Relaxed point defects in ZnBeS2 (R3m)

Each is one defect in a periodic cell, named by the atoms that it adds and removes. Nearby atoms may have rearranged, and its site needn't be the most stable one. Unless it was free, the lattice is the bulk crystal's, which may come from another functional.

Cl in place of one S atom (Be12ClS23Zn12, charge -1), relaxed in r2SCAN:
48
Lattice="-7.2584 2.0953 -5.9561 -1.8146 -7.3336 -5.9561 -9.073 1.0477 5.9561" pbc="T T T"
Cl -9.725 -4.911 -9.392
Be -9.216 -2.952 -8.831
S -5.412 -3.197 -6.863
S -12.688 -3.119 -6.882
S -7.249 0.041 -6.85
S -9.09 -3.053 -6.772
S -3.448 -6.42 -6.745
Zn -3.605 -4.317 -6.003
Zn -7.269 -4.228 -6.036
Zn -5.483 -1.106 -5.962
Zn -14.492 -4.182 -5.943
Zn -10.899 -4.155 -5.915
Zn -9.063 -0.925 -5.907
Zn -6.254 1.571 -5.259
S -7.284 -4.175 -3.689
S -3.676 -4.114 -3.651
S -11.074 2.133 -3.682
S -14.259 -4.211 -3.618
S -10.828 -4.161 -3.61
S -5.399 -1.194 -3.63
S -16.37 -1.111 -3.617
S -12.725 -1.041 -3.636
S -9.09 -0.965 -3.591
Be -5.179 0.939 -3.373
Be -9.056 -5.235 -2.985
Be -5.491 -5.198 -3.007
Be -14.487 -2.149 -2.979
Be -10.88 -2.069 -2.972
Be -7.251 -2.093 -2.972
Be -3.636 -2.117 -2.952
Be -12.794 1.065 -3.001
Be -9.394 1.104 -2.869
Be -12.57 -5.241 -2.84
S -5.491 1.079 -1.133
S -9.059 -5.24 -0.921
S -10.9 -2.084 -0.887
S -7.29 -2.1 -0.887
S -3.655 -2.058 -0.866
S -12.733 1.039 -0.903
S -9.162 1.061 -0.813
Zn -7.241 0.031 -0.076
Zn -3.639 0.122 -0.123
Zn -9.113 -3.187 0.011
Zn -5.459 -3.128 0.003
Zn -10.964 -0.024 0.075
S -7.31 -0.001 2.271
S -10.892 -0.022 2.368
Be -9.094 -1.066 2.984

Cl in place of one S atom (Be12ClS23Zn12, atomic moments summing to 0.4 μB), relaxed in r2SCAN:
48
Lattice="-7.2584 2.0953 -5.9561 -1.8146 -7.3336 -5.9561 -9.073 1.0477 5.9561" pbc="T T T"
S -9.078 -5.248 -9.566
Be -9.08 -3.132 -8.954
S -9.068 -3.108 -6.889
S -3.606 -6.284 -6.843
S -12.659 -3.163 -6.841
S -5.476 -3.169 -6.849
S -7.245 0.013 -6.843
Zn -12.705 -1.057 -5.96
Zn -9.074 -1.043 -5.954
Zn -14.371 -4.266 -5.883
Zn -10.783 -4.263 -5.925
Zn -7.344 -4.241 -5.932
Zn -3.662 -4.188 -5.941
Zn -5.459 -1.088 -5.945
Zn -7.336 2.048 -5.878
Be -9.072 -5.243 -3.842
S -14.51 -4.201 -3.612
S -10.929 -4.182 -3.609
S -7.222 -4.177 -3.62
S -3.633 -4.199 -3.635
S -12.703 -1.053 -3.635
S -9.081 -1.064 -3.643
S -5.448 -1.057 -3.638
S -16.332 -1.045 -3.613
S -10.901 2.087 -3.647
Be -12.694 -5.249 -2.974
Be -5.436 -5.247 -2.976
Be -14.499 -2.092 -2.97
Be -10.894 -2.103 -2.992
Be -7.254 -2.098 -2.98
Be -3.637 -2.106 -2.982
Be -12.707 1.039 -2.992
Be -9.104 1.023 -2.999
Be -5.432 1.026 -2.997
S -10.903 -2.118 -0.894
S -7.247 -2.065 -0.889
S -3.628 -2.099 -0.897
S -12.728 1.036 -0.893
S -9.119 1.012 -0.936
S -5.413 1.03 -0.932
Cl -9.038 -5.224 -0.748
Zn -10.911 -0.016 0.009
Zn -3.623 -0.005 -0.005
Zn -7.263 0.104 0.028
Zn -9.06 -2.99 0.071
S -10.897 -0.01 2.327
S -7.266 -0.05 2.343
Be -9.074 -1.042 2.98

Cl in place of one S atom (Be25ClS49Zn25, charge +1), relaxed in r2SCAN:
100
Lattice="-9.073 -5.2383 5.9561 0 10.4766 5.9561 -9.073 5.2383 -5.9561" pbc="T T T"
Zn -9.072 5.238 -5.94
S -9.072 5.238 -3.628
Be -10.888 4.192 -2.985
Be -7.257 4.192 -2.985
Be -9.072 7.335 -2.986
S -16.332 1.047 -0.89
S -12.703 1.048 -0.89
S -9.073 1.038 -0.89
S -5.442 1.048 -0.891
S -1.813 1.048 -0.89
S -14.518 4.19 -0.89
S -10.89 4.193 -0.896
S -7.254 4.192 -0.895
S -3.626 4.19 -0.891
S -12.714 7.342 -0.891
S -9.072 7.341 -0.897
S -5.431 7.342 -0.891
S -10.887 10.48 -0.891
S -7.257 10.48 -0.891
S -9.072 13.621 -0.89
Zn -14.518 0.003 0.014
Zn -10.896 0.008 0.011
Zn -7.249 0.007 0.01
Zn -3.627 0.002 0.014
Zn -16.33 3.139 0.014
Zn -12.702 3.144 0.01
Zn -9.073 3.14 -0.022
Zn -5.443 3.144 0.01
Zn -1.815 3.139 0.015
Zn -14.515 6.274 0.011
Zn -10.893 6.295 -0.022
Zn -7.252 6.294 -0.022
Zn -3.63 6.274 0.011
Zn -12.691 9.435 0.01
Zn -9.072 9.433 0.01
Zn -5.454 9.435 0.011
Zn -10.884 12.573 0.015
Zn -7.261 12.573 0.015
S -14.514 0.001 2.325
S -10.883 0.007 2.322
S -7.262 0.008 2.322
S -3.632 0 2.325
S -16.329 3.144 2.325
S -12.702 3.143 2.322
S -5.442 3.143 2.322
S -1.816 3.145 2.326
S -9.073 3.154 2.309
S -14.508 6.286 2.322
S -10.879 6.281 2.309
S -7.267 6.281 2.309
S -3.637 6.286 2.323
S -12.697 9.422 2.322
S -9.072 9.431 2.322
S -5.447 9.422 2.323
S -10.888 12.57 2.326
S -7.257 12.57 2.327
Be -9.073 5.239 2.82
Be -12.702 -1.038 2.977
Be -9.072 -1.03 2.984
Be -5.443 -1.038 2.978
Be -14.519 2.094 2.974
Be -10.896 2.103 2.956
Be -7.249 2.104 2.956
Be -3.625 2.094 2.974
Be -16.323 5.233 2.977
Be -12.699 5.227 2.956
Be -5.446 5.227 2.956
Be -1.821 5.234 2.978
Be -14.501 8.374 2.984
Be -10.875 8.386 2.957
Be -7.269 8.387 2.957
Be -3.643 8.373 2.985
Be -12.694 11.521 2.978
Be -9.072 11.529 2.975
Be -5.451 11.521 2.978
Cl -9.073 5.24 5.039
S -9.073 -1.05 5.067
S -10.871 2.089 5.053
S -7.274 2.089 5.054
S -12.699 5.257 5.054
S -5.447 5.257 5.054
S -14.518 8.383 5.067
S -10.901 8.371 5.054
S -7.245 8.371 5.054
S -3.628 8.383 5.067
Zn -9.073 1.032 5.98
Zn -11.056 4.093 6.032
Zn -7.093 4.095 6.032
Zn -12.715 7.342 5.981
Zn -5.431 7.342 5.981
Zn -9.073 7.525 6.032
S -9.072 1.039 8.285
S -10.88 4.194 8.293
S -7.265 4.194 8.293
S -12.708 7.337 8.285
S -9.073 7.326 8.293
S -5.437 7.338 8.286
Be -9.072 3.119 8.942
Be -10.907 6.298 8.942
Be -7.238 6.298 8.941

One interstitial Cl atom (Be12ClS24Zn12, charge -1), relaxed in r2SCAN:
49
Lattice="-7.2584 2.0953 -5.9561 -1.8146 -7.3336 -5.9561 -9.073 1.0477 5.9561" pbc="T T T"
S -9 -5.19 -9.615
Be -9.088 -3.127 -8.892
S -3.614 -6.279 -6.848
S -12.745 -3.199 -6.787
S -5.459 -3.152 -6.783
S -9.062 -3.122 -6.817
S -7.239 0.001 -6.844
Zn -9.101 -1.02 -5.965
Zn -14.566 -4.243 -5.897
Zn -10.877 -4.161 -5.868
Zn -7.272 -4.206 -5.898
Zn -3.639 -4.19 -5.878
Zn -5.434 -1.056 -5.864
Zn -12.832 -1.125 -5.816
S -3.8 -4.403 -3.566
S -14.495 -4.222 -3.588
S -7.32 -4.226 -3.597
S -10.786 -3.83 -3.562
S -5.794 -1.097 -3.556
S -16.347 -1.014 -3.58
S -9.141 -0.948 -3.624
S -10.817 2.02 -3.629
S -12.752 -1.083 -3.522
Be -9.133 -5.294 -3.019
Be -12.463 -5.065 -2.981
Be -8.964 1.117 -3.025
Be -5.535 -5.381 -2.931
Be -14.562 -2.127 -2.917
Be -7.481 -2.108 -2.926
Be -10.89 -1.914 -2.879
Be -12.516 0.955 -2.88
Be -5.454 1.019 -2.944
Be -4.237 -2.417 -2.826
S -8.923 1.131 -0.987
S -9.075 -5.253 -0.903
S -5.419 1.036 -0.867
S -3.784 -2.187 -0.782
S -7.34 -2.116 -0.825
S -10.895 -2.013 -0.767
S -12.613 0.983 -0.779
Zn -10.878 -6.285 -0.011
Zn -3.616 -0.044 -0.012
Zn -9.138 -3.186 0.069
Zn -7.227 -0.013 0.09
Zn -10.67 0.099 0.128
S -9.539 0.745 2.093
Cl -11.944 -0.443 2.256
S -6.863 -0.104 2.395
Be -8.764 -0.952 2.985
